Relaxed structures: amorphous Si63Y37 oxynitride with 27% N

A learned potential made each cell by melting and quenching, and DFT then relaxed it at 0 K.

A cell of the glass, with its volume free (N16O45Si24Y14), relaxed in r2SCAN+rVV10:
99
Lattice="11.0246 0 0 0 11.0246 0 0 0 11.0246" pbc="T T T"
Si 7.27 5.894 0.147
O 2.731 1.676 0.151
Y 1.288 7.993 0.236
O 6.082 8.885 0.455
O 3.477 9.148 0.532
Si 4.762 4.295 0.617
Si 8.929 3.592 0.65
O 10.334 8.603 0.678
O 5.458 2.873 1.063
N 11.016 0.218 1.237
Si 0.649 4.553 1.213
O 10.028 4.643 1.328
O 1.355 5.998 1.472
O 7.608 6.424 1.64
O 8.417 9.819 1.631
Si 10.062 9.825 1.776
N 7.949 3.275 1.954
O 4.147 4.976 1.958
Y 2.074 1.397 2.242
Si 3.437 9.403 2.177
Si 6.455 2.722 2.428
N 1.849 8.767 2.377
O 0.862 3.57 2.613
Y 6.763 8.504 2.649
O 3.508 10.908 2.755
O 6.265 1.193 2.925
Y 2.951 6.726 2.945
N 4.491 8.456 3.111
O 3.469 2.761 3.206
Si 4.304 4.097 3.446
Y 8.192 4.997 3.375
N 10.372 9.457 3.433
N 5.993 3.801 3.716
Si 0.92 9.02 3.755
O 7.353 10.156 4.019
Si 0.395 3.284 4.203
O 0.757 1.633 4.288
Si 6.608 0.516 4.362
N 3.651 5.301 4.434
O 7.185 6.815 4.364
O 1.351 7.574 4.611
N 9.859 3.751 4.675
O 1.572 10.214 4.747
Y 9.372 10.907 4.889
Y 3.889 9.862 5.099
O 7.587 1.439 5.321
O 1.397 3.97 5.285
O 5.443 0.222 5.439
Si 1.314 0.63 5.638
Si 2.774 4.739 5.712
Si 6.575 7.045 5.841
O 5.529 8.272 6.056
Y 6.066 3.491 6.198
Si 1.696 7.44 6.242
N 2.797 0.957 6.263
O 3.731 3.592 6.389
Si 9.666 3.96 6.358
N 10.912 0.44 6.51
O 2.925 8.464 6.533
O 8.398 9.942 6.488
O 5.844 5.754 6.572
O 8.111 4.091 6.848
N 2.323 5.941 6.852
O 7.826 7.357 6.911
O 10.325 5.311 6.999
O 0.356 7.929 6.958
Si 3.438 2.155 7.285
Y 6.644 0.298 7.447
O 10.56 2.947 7.428
Y 4.312 7.147 7.61
Si 8.257 8.825 7.611
N 5.097 1.941 7.745
Si 10.493 1.321 7.843
O 8.816 1.279 8.147
Y 0.955 4.604 8.337
Y 8.841 6.008 8.487
N 2.441 2.742 8.577
Si 0.056 8.012 8.564
O 7.093 9.451 8.571
N 9.442 8.318 8.658
O 0.185 1.017 9.305
O 0.109 6.473 9.281
O 1.149 8.867 9.336
O 4.423 7.757 9.598
O 4.772 10.436 9.664
O 6.859 1.328 9.793
Si 8.413 1.343 9.761
Y 4.735 1.481 9.977
O 7.533 6.942 10.003
Si 2.349 2.969 10.246
O 9.142 10.969 10.262
O 3.772 3.896 10.462
Si 4.778 9.052 10.496
O 8.22 4.643 10.577
Y 8.195 8.986 10.596
N 9.443 2.294 10.734
Si 10.492 0.841 10.808
N 1.052 3.883 10.75
O 5.765 5.359 11.02

A cell of the glass, with its volume free (N16O45Si24Y14), relaxed in r2SCAN+rVV10:
99
Lattice="10.8541 0 0 0 10.8541 0 0 0 10.8541" pbc="T T T"
Si 3.075 5.851 0.136
O 6.825 5.577 0.313
Si 7.923 6.806 0.332
O 1.044 10.371 0.306
O 6.751 2.985 0.385
O 9.473 9.66 0.422
N 7.166 0.24 0.612
N 9.371 2.094 0.708
O 0.551 7.824 0.764
Si 5.559 10.664 0.873
Si 7.773 1.851 0.975
N 7.196 8.168 1.022
Si 8.021 9.638 1.047
O 4.556 1.152 1.141
Y 5.539 4.469 1.599
O 8.983 6.296 1.57
Y 0.305 5.942 1.733
Y 4.254 8.187 1.699
N 3.275 5.875 1.789
Si 1.323 10.551 1.937
O 2.145 1.152 2.033
O 2.554 9.495 2.223
O 5.486 9.89 2.303
Si 3.674 1.41 2.543
O 7.487 1.989 2.68
O 0.852 4.069 2.695
O 8.259 9.804 2.717
O 3.9 3.031 2.891
N 0.165 10.265 3.14
Y 8.032 7.301 3.293
O 6.09 5.964 3.39
Si 2.791 6.178 3.443
O 10.149 2.251 3.6
N 1.191 6.704 3.676
Si 9.478 10.274 3.769
O 4.22 0.691 3.876
Si 8.58 2.064 3.903
N 3.871 7.521 3.862
Si 0.495 3.25 3.98
Y 6.304 10.56 4.126
Y 1.829 8.789 4.2
Si 3.308 3.461 4.436
Si 5.307 6.94 4.531
O 1.882 2.565 4.65
O 6.411 8.255 4.637
N 8.551 0.577 4.716
N 3.048 5.041 4.662
O 9.177 8.857 4.69
O 8.086 3.382 4.785
O 8.867 5.974 4.81
O 10.622 4.08 5.319
O 4.368 2.883 5.541
Si 9.022 4.578 5.55
O 2.386 10.071 5.792
Y 1.216 5.913 6.012
O 0.403 7.998 5.973
N 5.41 6.33 6.135
Y 3.479 0.878 6.199
Si 9.846 8.714 6.162
O 5.522 10.381 6.159
Y 6.145 3.957 6.355
O 10.209 10.187 6.7
O 2.749 7.312 6.817
O 6.77 1.779 6.889
O 8.302 4.478 7.007
Y 6.658 8.303 7
Y 8.89 0.968 7.187
O 8.897 7.884 7.204
Si 4.175 6.694 7.302
Si 6.074 0.411 7.46
Y 1.413 9.31 7.549
O 1.801 1.115 7.762
O 7.346 10.352 7.929
O 1.122 3.88 8.033
O 3.703 5.258 8.01
N 10.831 6.158 8.073
O 4.719 0.624 8.267
N 4.991 7.805 8.335
O 5.863 3.983 8.534
Si 1.786 2.509 8.614
Si 9.771 7.352 8.677
O 9.261 2.303 8.833
Si 4.298 4.095 9.009
O 2.869 9.461 9.043
N 3.346 2.753 9.135
Si 0.529 5.013 9.11
N 10.673 8.722 9.113
Y 7.888 4.369 9.465
Si 4.147 8.589 9.541
N 8.542 6.672 9.62
O 0.875 2.077 9.941
Y 3.201 0.558 10.003
O 10.272 4.24 10.09
Si 10.158 2.512 10.208
O 1.649 5.396 10.324
O 4.271 4.804 10.524
O 3.514 7.361 10.509
Si 0.036 9.053 10.735
N 4.719 9.712 10.667

A cell of the glass, with its volume free (N18O46Si26Y14), relaxed in r2SCAN+rVV10:
104
Lattice="10.9446 0 0 0 10.9446 0 0 0 10.9446" pbc="T T T"
O 4.561 5.209 0.134
O 6.106 9.982 0.143
O 8.525 10.916 0.124
O 6.338 1.574 0.241
O 0.198 0.659 0.261
Si 1.784 6.11 0.464
O 0.292 6.77 0.507
O 1.751 4.5 0.555
O 9.732 4.704 0.616
O 8.6 7.073 0.662
Si 7.066 0.254 0.808
Y 6.741 5.696 0.899
Y 3.733 3.407 1.018
Si 0.671 10.017 0.993
Si 3.002 0.426 1.302
Y 0.111 2.939 1.292
Si 9.866 6.203 1.25
O 2.283 1.879 1.51
O 2.746 6.808 1.605
Y 4.548 8.835 1.621
O 10.33 9.776 1.913
N 2.111 10.062 1.926
O 4.43 0.316 2.109
O 7.117 3.973 2.126
O 5.271 6.753 2.218
O 7.278 10.902 2.363
O 9.251 2.241 2.483
Si 3.833 6.164 2.687
O 10.03 6.218 2.83
N 3.633 4.547 2.962
Si 8.005 3.091 3.149
Y 9.343 0.099 3.321
O 0.649 3.64 3.336
O 5.627 9.054 3.575
O 3.405 7.171 3.918
Y 5.625 0.329 3.955
O 0.582 1.062 4.005
O 7.228 1.928 4.053
O 8.18 8.756 4.304
Y 1.63 10.049 4.285
Si 1.117 2.535 4.439
O 8.471 4.018 4.448
Si 3.53 4.164 4.607
Y 10.285 5.187 4.64
O 10.467 9.527 4.644
Si 6.614 8.465 4.723
N 2.835 2.586 4.862
O 6.524 6.852 4.908
N 5.036 4.436 5.337
N 3.509 10.782 5.282
N 2.242 5.265 5.429
Si 2.879 6.842 5.425
Si 9.412 8.58 5.385
O 5.267 1.705 5.7
Si 3.679 1.404 5.811
Si 5.615 5.893 5.845
N 0.438 3.235 5.884
N 2.076 8.225 5.87
Y 6.957 3.04 6
N 9.822 7.105 6.003
N 6.339 9.42 6.1
O 9.67 1.145 6.345
O 4.353 6.936 6.283
Si 1.394 4.46 6.746
O 8.923 9.666 6.725
Y 4.189 9.238 6.759
N 0.765 10.44 6.918
Si 10.302 2.526 7.026
O 6.675 5.397 7.063
Si 1.265 8.878 7.163
Si 10.103 10.8 7.264
O 8.895 3.316 7.369
O 3.456 1.571 7.525
Si 7.271 9.903 7.464
N 0.159 5.172 7.588
Si 10.333 6.646 7.57
O 2.643 4.065 7.728
O 6.969 0.51 7.862
O 5.365 3.374 8.097
N 0.376 7.896 8.244
O 0.319 2.19 8.298
Si 3.71 3.053 8.277
O 2.485 9.104 8.39
Si 6.028 4.888 8.484
O 4.742 5.849 8.647
O 9.228 6.538 8.784
N 7.401 8.881 8.839
O 4.954 9.791 8.752
N 9.943 10.814 8.926
Y 1.477 0.391 9.097
Y 9.356 4.348 9.304
Y 5.295 0.929 9.422
Si 1.598 8.149 9.488
O 7.09 4.78 9.672
Si 5.981 8.939 9.725
O 3.665 2.65 9.813
Y 9.397 8.484 9.888
N 2.521 6.799 9.995
Si 4.226 6.458 10.069
Si 9.676 0.815 10.271
O 9.511 2.396 10.401
N 0.835 9.239 10.472
O 3.3 0.19 10.64
N 5.24 7.696 10.572

A cell of the glass, with its volume free (N16O45Si24Y14), relaxed in r2SCAN+rVV10:
99
Lattice="10.7797 0 0 0 10.7797 0 0 0 10.7797" pbc="T T T"
O 2.751 7.299 0.024
O 2.673 1.317 0.099
Si 3.429 8.83 0.098
Y 0.035 3.87 0.18
Y 1.028 10.543 0.65
Y 3.589 5.162 0.792
N 7.796 8.701 0.825
N 0.836 5.828 0.891
Y 4.637 0.887 1.037
N 7.108 3.687 1.004
Y 7.674 5.988 1.259
Si 6.156 8.661 1.322
N 3.116 9.769 1.479
N 0.173 1.965 1.571
O 5.806 10.096 2.042
Si 8.876 8.881 2.132
O 9.816 10.3 2.058
O 9.612 4.792 2.25
Si 10.572 6.149 2.174
O 8.021 1.474 2.323
Si 9.612 1.142 2.392
Si 6.989 2.81 2.436
N 6.014 7.328 2.377
N 9.573 7.429 2.437
O 5.605 1.951 2.743
O 3.172 4.747 2.842
Si 2.983 9.39 3.115
Si 0.772 2.33 3.184
O 0.911 6.212 3.378
O 2.235 1.692 3.496
O 7.986 9.299 3.495
O 1.441 9.384 3.507
O 3.624 7.969 3.557
O 7.313 3.686 3.787
N 10.129 1.721 3.917
O 0.925 3.814 3.893
Si 2.018 5.094 3.88
Si 5.21 7.525 3.858
Y 6.176 0.07 3.994
O 3.768 10.611 4.069
Y 9.369 3.956 4.684
O 5.196 6.201 4.745
Si 2.854 0.998 4.845
O 5.69 8.808 4.844
Y 0.824 7.796 4.869
Si 8.486 9.342 5.038
O 10.069 9.322 5.211
O 2.276 5.775 5.296
O 9.509 6.07 5.43
O 7.915 0.013 5.496
Y 5.958 4.5 5.675
O 1.682 0.422 5.803
Y 10.171 0.677 5.878
N 3.874 1.979 5.858
O 7.952 8.22 6.063
O 10.408 2.765 6.395
O 7.894 3.592 6.467
Si 8.461 6.701 6.481
O 7.039 6.052 6.745
O 1.914 8.105 6.701
Si 3.2 3.197 7.087
O 4.283 4.406 7.077
Y 5.911 8.55 7.119
O 4.307 10.291 7.23
Si 4.48 1.119 7.299
N 1.764 3.974 7.35
Y 2.648 6.141 7.435
O 6.058 1.433 7.496
Si 0.296 3.371 7.73
Y 2.067 9.921 7.674
O 9.327 7.068 7.838
O 10.673 10.645 7.907
Si 8.268 3.415 8.031
O 4.471 7.274 8.349
N 8.583 1.717 8.363
N 3.442 2.003 8.351
N 9.752 4.305 8.439
O 7.305 10.085 8.487
Si 7.103 0.882 8.647
Si 10.016 0.959 8.935
Si 9.983 5.964 8.885
O 0.332 2.208 8.997
O 7.016 3.77 9.039
N 0.844 6.322 9.002
O 6.92 7.627 8.974
Si 5.507 7.241 9.643
Y 8.788 8.718 9.629
O 2.601 9.643 9.738
Si 3.185 2.572 9.979
O 6.479 1.409 10.111
O 9.812 0.133 10.276
O 2.191 3.837 10.305
O 9.109 6.184 10.254
Si 6.296 3.141 10.397
Si 1.079 7.043 10.519
O 5.521 5.935 10.594
N 4.628 3.126 10.707
O 0.269 8.462 10.69
N 5.102 8.599 10.695
